Relaxed structures from a DFT study of Si on In's site in free-standing monolayer InSe

They can include metastable forms and reference structures, such as a clean host or a free molecule. Learned potentials proposed many of the starting structures, and made any amorphous part.

A slab (In71Se72Si, charge -1), relaxed in rev-vdW-DF2:
144
Lattice="24.2958 0 0 -12.1479 21.0408 0 0 0 21" pbc="T T F"
Se 8.113 2.335 7.837
Se 12.148 2.334 7.846
Se 16.183 2.335 7.836
Se 4.083 2.356 7.755
Se 20.213 2.356 7.755
Se -2.027 5.868 7.796
Se 2.027 5.868 7.796
Se 6.08 5.856 7.838
Se 18.216 5.856 7.838
Se -4.052 9.356 7.847
Se 0 9.361 7.834
Se 4.052 9.355 7.846
Se 8.098 9.351 7.848
Se 16.198 9.351 7.848
Se 10.117 12.846 7.843
Se 14.179 12.846 7.843
Se -6.072 12.853 7.85
Se -2.023 12.858 7.842
Se 2.023 12.858 7.842
Se 6.072 12.853 7.849
Se -8.081 16.349 7.802
Se 8.081 16.349 7.802
Se 12.148 16.324 7.76
Se -4.041 16.357 7.835
Se 0 16.36 7.842
Se 4.041 16.357 7.835
Se -6.053 19.86 7.797
Se -2.019 19.868 7.847
Se 2.02 19.868 7.847
Se 6.053 19.86 7.797
Se 0 2.294 7.894
Se 10.126 5.844 7.85
Se 14.17 5.844 7.85
Se 12.148 9.348 7.853
Se -10.163 19.895 7.894
Se 10.163 19.895 7.894
In 4.089 0.028 9.043
In 20.208 0.028 9.044
In 2.07 3.526 9.043
In 22.227 3.526 9.043
In 10.129 17.488 9.045
In 14.167 17.488 9.045
In 12.148 0 9.142
In 6.088 3.512 9.105
In 10.13 3.507 9.137
In 14.166 3.507 9.137
In 18.208 3.512 9.105
In -4.05 7.017 9.125
In 0 7.019 9.101
In 4.05 7.017 9.125
In 8.105 7.016 9.138
In 12.148 7.011 9.145
In 16.191 7.016 9.138
In -2.024 10.524 9.132
In 2.024 10.524 9.131
In 6.076 10.517 9.143
In 10.122 10.51 9.141
In 14.174 10.51 9.141
In 18.22 10.517 9.144
In -8.095 14.023 9.13
In -4.044 14.024 9.134
In 0 14.025 9.135
In 4.045 14.024 9.134
In 8.095 14.023 9.13
In 12.148 14.011 9.112
In -6.067 17.53 9.103
In -2.02 17.528 9.133
In 2.021 17.528 9.133
In 6.067 17.53 9.103
In -4.045 21.037 9.125
In 4.045 21.037 9.124
In 0 0.001 9.233
In 4.079 0.067 11.845
In 20.217 0.067 11.845
In 2.1 3.504 11.843
In 22.196 3.504 11.843
In 10.163 17.476 11.845
In 14.133 17.476 11.845
In 6.089 3.513 11.921
In 10.129 3.506 11.948
In 14.167 3.506 11.948
In 18.207 3.514 11.921
In -4.035 6.998 11.941
In 0 6.999 11.911
In 4.035 6.998 11.941
In 8.102 7.015 11.949
In 16.194 7.015 11.949
In -2.021 10.518 11.942
In 2.022 10.518 11.942
In -8.103 14.043 11.945
In -4.048 14.028 11.944
In 0 14.025 11.947
In 4.048 14.028 11.944
In 8.103 14.043 11.945
In 12.148 14.007 11.927
In -6.084 17.539 11.913
In -2.026 17.53 11.944
In 2.026 17.53 11.944
In 6.084 17.539 11.914
In -4.065 21.034 11.941
In 4.066 21.034 11.941
Si 12.148 21.035 11.908
In 12.148 7.011 11.957
In -6.074 10.518 11.956
In 6.074 10.518 11.956
In 10.122 10.511 11.952
In 14.174 10.511 11.952
In 0 21.038 11.954
Se 0 2.105 12.946
Se -10.323 19.986 12.96
Se 10.324 19.986 12.96
Se 4.051 2.339 13.218
Se 8.092 2.333 13.224
Se 12.148 2.334 13.243
Se 16.204 2.333 13.223
Se 20.245 2.339 13.218
Se -1.996 5.786 13.209
Se 1.996 5.786 13.209
Se 6.067 5.838 13.223
Se 10.12 5.84 13.242
Se 14.176 5.84 13.242
Se 18.229 5.838 13.223
Se -4.04 9.336 13.23
Se 0 9.325 13.22
Se 4.04 9.336 13.23
Se 8.097 9.349 13.245
Se 16.199 9.349 13.245
Se 12.148 9.351 13.244
Se -6.08 12.87 13.232
Se -2.026 12.855 13.235
Se 2.026 12.855 13.235
Se 6.081 12.87 13.232
Se 10.124 12.863 13.227
Se 14.172 12.863 13.227
Se -8.136 16.418 13.209
Se -4.071 16.376 13.222
Se 0 16.365 13.236
Se 4.071 16.376 13.222
Se 8.136 16.418 13.209
Se 12.148 16.363 13.216
Se -6.139 19.877 13.206
Se -2.041 19.869 13.231
Se 2.041 19.869 13.231
Se 6.139 19.877 13.206
